Relaxed point defects in Li2Ga2GeS6 (Fdd2)

Each is one defect in a periodic cell, named by the atoms that it adds and removes. Nearby atoms may have rearranged, and its site needn't be the most stable one. Unless it was free, the lattice is the bulk crystal's, which may come from another functional.

Ga in place of one Ge atom (Ga33Ge15Li32S96, charge -1), relaxed in r2SCAN:
176
Lattice="0 11.4314 -10.2951 12.2397 11.4314 3.4317 12.2397 -11.4314 -3.4317" pbc="T T T"
Ga 12.236 -0.004 -11.961
Ga 10.557 3.032 -11.655
S 14.598 4.047 -11.471
S 16 7.396 -11.461
S 8.361 2.747 -11.278
S 10.377 -0.531 -10.715
S 14.102 0.53 -10.725
Li 7.134 4.676 -10.305
Li 11.229 6.776 -10.298
Ge 15.292 5.711 -10.202
Ga 13.614 2.586 -9.932
Ga 4.759 8.77 -9.893
Ga 17.003 8.782 -9.908
S 12.939 9.767 -9.75
S 11.539 13.113 -9.744
S 13.042 -3.004 -9.577
S 11.442 3.006 -9.588
S 6.944 8.429 -9.564
S 19.178 8.437 -9.558
S 4.892 5.16 -8.978
S 17.105 5.188 -8.974
S 13.48 6.26 -8.979
Li 14.295 -1.013 -8.7
Li 10.184 1.02 -8.701
Li 8.178 10.37 -8.583
Li 16.303 12.5 -8.583
Li 20.472 10.365 -8.535
Ge 12.241 11.439 -8.475
Li 4.008 12.501 -8.541
Ga 16.656 3.066 -8.186
Ga 1.692 8.395 -8.208
Ga 13.939 8.37 -8.196
Ga 10.545 14.509 -8.183
S 8.483 4.047 -8.032
S 9.881 7.391 -8.025
S 22.122 7.397 -8.039
S 14.607 15.466 -8.023
S 16.006 18.806 -8.025
S 14.484 2.718 -7.855
S 16.114 8.726 -7.851
S 10 -2.721 -7.846
S 3.887 8.685 -7.84
S 8.369 14.15 -7.847
S 16.547 -0.535 -7.274
S 7.937 0.532 -7.269
S 10.426 10.899 -7.257
S 14.055 11.966 -7.257
Li 11.252 -4.65 -6.885
Li 13.226 4.637 -6.897
Li 5.117 6.756 -6.868
Li 17.372 6.785 -6.873
Li 7.119 16.089 -6.857
Ge 9.179 5.716 -6.756
Ge 21.432 5.727 -6.776
Li 11.347 18.35 -6.836
Ge 15.305 17.139 -6.743
Ga 7.485 2.647 -6.482
Ga 19.724 2.662 -6.476
Ga 10.884 8.782 -6.472
Ga 23.108 8.844 -6.492
Ga 13.601 14.086 -6.468
S 12.961 21.118 -6.354
S 12.954 -1.668 -6.332
S 11.532 1.669 -6.332
S 19.031 9.733 -6.296
S 6.837 9.768 -6.313
S 5.451 13.125 -6.301
S 17.655 13.087 -6.317
S 5.308 2.994 -6.131
S 17.547 3.006 -6.128
S 13.06 8.434 -6.134
S 11.424 14.425 -6.125
S 23.241 5.18 -5.557
S 13.495 -5.183 -5.535
S 10.994 5.178 -5.539
S 19.617 6.248 -5.547
S 7.37 6.255 -5.533
S 13.518 17.649 -5.497
Li 8.194 -1.073 -5.165
Li 16.293 1.064 -5.168
Ge 12.242 0 -5.061
Li 4.056 1.061 -5.129
Li 14.303 10.374 -5.145
Li 10.179 12.491 -5.142
Ge 6.132 11.441 -5.04
Ge 18.353 11.42 -5.037
Ga 13.941 -3.056 -4.769
Ga 10.545 3.051 -4.767
Ga 7.824 8.377 -4.754
Ga 16.667 14.481 -4.76
Ga 20.07 8.364 -4.75
S 9.885 -4.036 -4.604
S 2.377 4.036 -4.591
S 14.596 4.042 -4.611
S 3.764 7.381 -4.603
S 16.003 7.389 -4.609
S 8.481 15.475 -4.603
S 16.119 -2.71 -4.427
S 8.367 2.711 -4.422
S 20.609 2.715 -4.42
S 10.003 8.72 -4.412
S 14.491 14.126 -4.411
S 10.433 -0.531 -3.834
S 14.053 0.538 -3.835
S 16.541 10.897 -3.807
S 7.943 11.965 -3.81
Li 13.186 -6.833 -3.427
Li 17.353 -4.651 -3.429
Li 7.124 4.647 -3.43
Li 19.371 4.658 -3.436
Li 11.235 6.773 -3.43
Li 13.257 16.077 -3.419
Ge 9.186 -5.706 -3.321
Ge 3.07 5.713 -3.322
Ge 15.299 5.715 -3.342
Ga 4.76 8.781 -3.054
Ga 10.885 -2.652 -3.049
Ga 1.361 2.648 -3.038
Ga 13.602 2.655 -3.049
Ga 17.002 8.772 -3.044
S 11.513 -9.706 -2.933
S 6.826 -1.663 -2.887
S 19.05 -1.668 -2.875
S 5.426 1.673 -2.875
S 17.654 1.67 -2.888
S 12.942 9.764 -2.886
S 11.545 13.1 -2.885
S 13.063 -2.993 -2.708
S 11.424 3 -2.705
S 23.669 3.032 -2.716
S 6.938 8.435 -2.699
S 19.175 8.416 -2.693
S 10.978 -6.226 -2.083
S 7.361 -5.162 -2.119
S 4.884 5.179 -2.104
S 17.11 5.181 -2.119
S 13.485 6.247 -2.122
Li 14.306 -1.058 -1.725
Li 10.181 1.059 -1.722
Li 8.178 10.376 -1.697
Ge 6.12 -0.003 -1.602
Ge 18.361 0.01 -1.601
Li 22.472 1.124 -1.621
Ge 12.243 11.432 -1.603
Ga 7.822 -3.053 -1.328
Ga 20.059 -3.056 -1.321
Ga 4.423 3.06 -1.319
Ga 16.662 3.061 -1.332
Ga 13.937 8.367 -1.338
Ga 10.546 14.502 -1.336
S 8.488 4.046 -1.16
S 20.717 4.059 -1.167
S 9.873 7.391 -1.166
S 10 -2.699 -0.989
S 2.25 2.703 -0.984
S 14.482 2.72 -0.99
S 16.113 8.711 -0.989
S 4.315 -0.54 -0.38
S 16.54 -0.528 -0.391
S 7.943 0.536 -0.391
S 20.168 0.542 -0.38
S 10.431 10.913 -0.378
S 14.049 11.951 -0.371
Li 13.243 4.663 0.01
Li 17.358 6.776 0
Ge 9.182 5.721 0.115
Ga 7.482 2.652 0.392
Ga 19.727 2.664 0.397
Ga 10.879 8.788 0.387
S 5.307 2.997 0.739
S 17.541 3.009 0.725
S 13.05 8.401 0.713
S 10.994 5.2 1.342
S 7.363 6.253 1.327
Li 14.244 10.305 1.819
S 9.991 8.746 2.441
